Relaxed surfaces of LaAsO3 (P21/m)

Miller indices refer to the conventional cell with roughly a = 4.4 Å, b = 5.3 Å, c = 6.2 Å, beta = 105.5°. A slab's termination, or an adsorbate's site, needn't be the most stable one. Unless it was free, the lattice is the bulk crystal's, which may come from another functional.

A (11-1) slab (8 As, 8 La and 24 O atoms), relaxed in r2SCAN:
40
Lattice="6.6095 0 0 1.8617 6.6776 0 0 0 27.5215" pbc="T T F"
O 5.585 6.024 7.935
As 6.669 4.642 8.175
O 3.027 2.89 8.408
O 0.843 0.947 8.454
La 4.913 1.336 8.783
O 5.58 3.739 9.278
La 3.62 5.371 9.33
As 1.777 2.128 9.385
O 7.675 5.385 9.444
O 2.889 0.926 10.157
O 5.589 1.576 11.072
As 0.089 0.282 11.606
O 2.707 3.546 11.599
O 4.736 5.346 11.61
La 6.767 3.821 11.713
La 3.532 1.069 12.554
O 7.361 6.131 12.595
As 3.632 4.523 12.732
O 0.948 1.169 12.85
O 4.784 3.313 13.282
O 7.41 4.001 14.239
O 4.637 6.145 14.672
As 1.954 2.791 14.789
O 4.834 1.182 14.926
La 2.053 6.244 14.968
La 5.428 3.492 15.809
As 3.635 0.354 15.916
O 0.849 1.968 15.912
O 2.878 3.767 15.922
O 6.606 5.737 16.449
O 2.697 6.388 17.364
O 4.52 1.928 18.077
As 3.808 5.186 18.137
La 1.966 1.942 18.191
O 6.615 3.574 18.244
La 7.282 5.977 18.739
O 2.558 4.424 19.114
O 4.742 6.367 19.068
As 5.525 2.672 19.347
O 6.609 1.289 19.587

A (001) slab (12 As, 12 La and 36 O atoms), relaxed in r2SCAN:
60
Lattice="6.9323 0 0 1.2358 6.8213 0 0 0 32.2007" pbc="T T F"
As 4.626 0.983 7.799
O 3.883 2.559 7.796
As 1.648 4.22 7.87
O 7.389 5.483 8.148
La 5.231 4.189 8.886
O 4.768 6.82 8.855
La 1.056 0.552 9.013
O 0.919 3.053 9.014
O 2.841 4.903 9.067
O 5.74 1.402 9.168
O 2.164 1.43 11.05
O 4.226 3.218 11.011
O 6.218 4.909 11.013
O 1.399 6.571 11.09
La 4.663 0.627 11.207
La 1.805 3.954 11.211
As 5.362 3.894 12.192
As 1.299 0.459 12.256
O 6.5 2.553 12.289
O 3.658 5.944 12.376
O 2.313 3.358 13.763
O 6.44 6.814 13.762
As 3.452 2.029 13.938
As 7.533 5.444 13.925
La 6.995 1.938 14.846
La 4.153 5.337 14.856
O 2.57 1.043 15.118
O 4.572 2.736 15.116
O 6.635 4.469 15.104
O 1.735 6.132 15.104
O 6.022 1.055 17.007
O 1.086 2.756 17.005
O 3.163 4.481 17.017
O 5.187 6.152 17.022
La 3.593 1.854 17.282
La 7.674 5.28 17.264
As 7.142 1.764 18.188
As 4.289 5.174 18.196
O 1.363 0.445 18.351
O 5.393 3.815 18.369
O 1.249 4.681 19.747
O 4.113 1.258 19.834
As 2.36 3.336 19.868
As 6.468 6.723 19.931
La 5.892 3.211 20.913
La 3.127 6.617 20.917
O 1.46 2.346 21.034
O 6.382 0.565 21.11
O 3.471 4.012 21.073
O 5.601 5.725 21.112
O 2.848 0.717 22.955
O 4.848 2.501 23.111
La 2.411 3.08 23.111
O 7.012 4.063 23.057
La 6.735 6.541 23.236
O 2.31 5.617 23.265
O 7.159 1.613 23.974
As 6.127 3.01 24.254
O 4.891 5.503 24.324
As 3.473 6.516 24.324

A (10-1) slab (6 As, 6 La and 18 O atoms), relaxed in r2SCAN:
30
Lattice="5.3209 0 0 0 6.6095 0 0 0 27.1866" pbc="T T F"
As 1.33 4.893 7.612
O 0.057 3.886 8.343
O 2.603 3.886 8.343
O 1.33 6.202 8.807
La 1.33 1.982 9.191
O 3.991 0.946 9.737
La 3.991 4.975 9.966
O 2.684 2.935 11.026
O 5.297 2.935 11.026
As 3.991 1.77 11.294
As 1.33 0.093 11.839
O 0.021 5.564 12.157
O 2.639 5.564 12.157
La 1.33 3.593 13.09
O 1.33 0.992 13.35
O 3.991 2.732 13.837
La 3.991 0.13 14.096
O 2.682 4.769 15.029
O 5.299 4.769 15.029
As 3.991 3.63 15.348
As 1.33 1.953 15.893
O 0.024 0.788 16.16
O 2.637 0.788 16.16
La 1.33 5.358 17.221
O 1.33 2.778 17.449
La 3.991 1.742 17.996
O 3.991 4.131 18.38
O 2.718 6.447 18.843
O 5.264 6.447 18.843
As 3.991 5.44 19.574

A (110) slab (8 As, 8 La and 24 O atoms), relaxed in r2SCAN:
40
Lattice="6.2306 0 0 -1.1941 6.8287 0 0 0 28.4651" pbc="T T F"
As -0.646 5.392 7.984
O 0.544 6.74 8.094
O 4.178 6.445 8.222
O 2.258 3.459 8.658
La 0.481 1.69 9.103
As 3.529 2.738 9.614
O -0.21 4.728 9.605
La 2.248 5.849 9.563
O 2.561 1.399 10.292
O 5.576 0.019 10.775
O 3.424 3.816 11.011
O 0.067 2.46 11.467
O 1.35 6.115 11.892
As 5.229 1.154 12.065
La -0.755 4.806 12.075
La 2.196 1.82 12.875
As 2.408 5.406 13.135
O 0.12 0.477 13.234
O 1.333 4.085 13.549
O 4.37 2.717 14.027
O 2.12 6.551 14.438
O 5.157 5.183 14.916
O 1.334 1.962 15.231
As 4.083 3.861 15.33
La 5.489 0.618 15.591
As 2.455 1.284 16.4
La 1.015 4.461 16.39
O 5.14 3.153 16.573
O 0.193 6.807 16.998
O 3.067 5.451 17.454
O 2.109 2.419 17.69
O 5.123 1.039 18.174
La 4.242 3.418 18.902
O 0.47 4.54 18.86
As 2.962 6.529 18.851
La 0.973 0.749 19.363
O 4.233 5.808 19.807
O 2.313 2.822 20.243
O -0.284 2.528 20.371
As 0.906 3.875 20.481

A (10-1) slab (24 As, 24 La and 72 O atoms), relaxed in r2SCAN:
120
Lattice="10.6417 0 0 5.3209 13.219 0 0 0 27.1866" pbc="T T F"
As 3.831 1.661 7.566
As 9.151 1.661 7.566
As 4.131 8.27 7.566
As 9.452 8.27 7.566
O 2.681 2.875 8.192
O 8.002 2.875 8.192
O 5.28 9.484 8.192
O 10.601 9.484 8.192
O 5.164 2.407 8.47
O 10.485 2.407 8.47
O 8.119 9.016 8.47
O 13.439 9.016 8.47
O 3.39 0.351 8.69
O 8.711 0.351 8.69
O 4.571 6.961 8.69
O 9.892 6.961 8.69
La 4.068 4.581 9.144
La 9.389 4.581 9.144
La 9.214 11.191 9.144
La 14.535 11.191 9.144
O 6.946 5.627 9.689
O 12.267 5.627 9.689
O 6.337 12.237 9.689
O 11.657 12.237 9.689
La 1.467 1.58 9.93
La 6.788 1.58 9.93
La 6.494 8.19 9.93
La 11.815 8.19 9.93
O 5.451 3.717 10.95
O 10.772 3.717 10.95
O 7.831 10.326 10.95
O 13.152 10.326 10.95
O 2.749 3.597 11.007
O 8.07 3.597 11.007
O 5.212 10.207 11.007
O 10.533 10.207 11.007
As 6.799 4.814 11.244
As 12.119 4.814 11.244
As 6.484 11.424 11.244
As 11.805 11.424 11.244
As 3.951 6.497 11.804
As 9.271 6.497 11.804
As 9.332 13.107 11.804
As 14.653 13.107 11.804
O 2.702 1.021 12.132
O 5.321 1.023 12.135
O 8.023 1.021 12.132
O 10.642 1.023 12.135
O 5.259 7.631 12.132
O 7.961 7.632 12.135
O 10.58 7.631 12.132
O 13.282 7.632 12.135
La 4.073 3 13.057
La 9.394 3 13.057
La 3.888 9.609 13.057
La 9.209 9.609 13.057
O 4.022 5.587 13.306
O 9.343 5.587 13.306
O 9.26 12.196 13.306
O 14.581 12.196 13.306
O 6.6 3.877 13.809
O 11.921 3.877 13.809
O 6.682 10.486 13.809
O 12.003 10.486 13.809
La 6.549 6.464 14.059
La 11.869 6.464 14.059
La 6.734 13.073 14.059
La 12.055 13.073 14.059
O 2.661 1.831 14.98
O 5.363 1.833 14.984
O 7.981 1.831 14.98
O 10.683 1.833 14.984
O 5.301 8.441 14.98
O 7.92 8.442 14.984
O 10.622 8.441 14.98
O 13.241 8.442 14.984
As 1.35 2.966 15.311
As 6.671 2.966 15.311
As 6.611 9.576 15.311
As 11.932 9.576 15.311
As 3.823 4.649 15.871
As 9.144 4.649 15.871
As 9.459 11.259 15.871
As 14.78 11.259 15.871
O 2.552 5.866 16.108
O 7.873 5.866 16.108
O 5.41 12.476 16.108
O 10.731 12.476 16.108
O 5.17 5.747 16.165
O 10.491 5.747 16.165
O 8.112 12.356 16.165
O 13.433 12.356 16.165
La 4.128 1.274 17.186
La 9.448 1.274 17.186
La 3.834 7.883 17.186
La 9.155 7.883 17.186
O 3.676 3.836 17.426
O 8.997 3.836 17.426
O 4.285 10.446 17.426
O 9.606 10.446 17.426
La 6.554 4.882 17.971
La 11.875 4.882 17.971
La 6.729 11.492 17.971
La 12.049 11.492 17.971
O 6.051 2.503 18.425
O 11.372 2.503 18.425
O 7.231 9.112 18.425
O 12.552 9.112 18.425
O 2.503 0.447 18.645
O 7.824 0.447 18.645
O 5.458 7.057 18.645
O 10.779 7.057 18.645
O 7.94 6.589 18.924
O 13.261 6.589 18.924
O 5.342 13.198 18.924
O 10.663 13.198 18.924
As 1.17 1.193 19.55
As 6.491 1.193 19.55
As 6.791 7.803 19.55
As 12.112 7.803 19.55
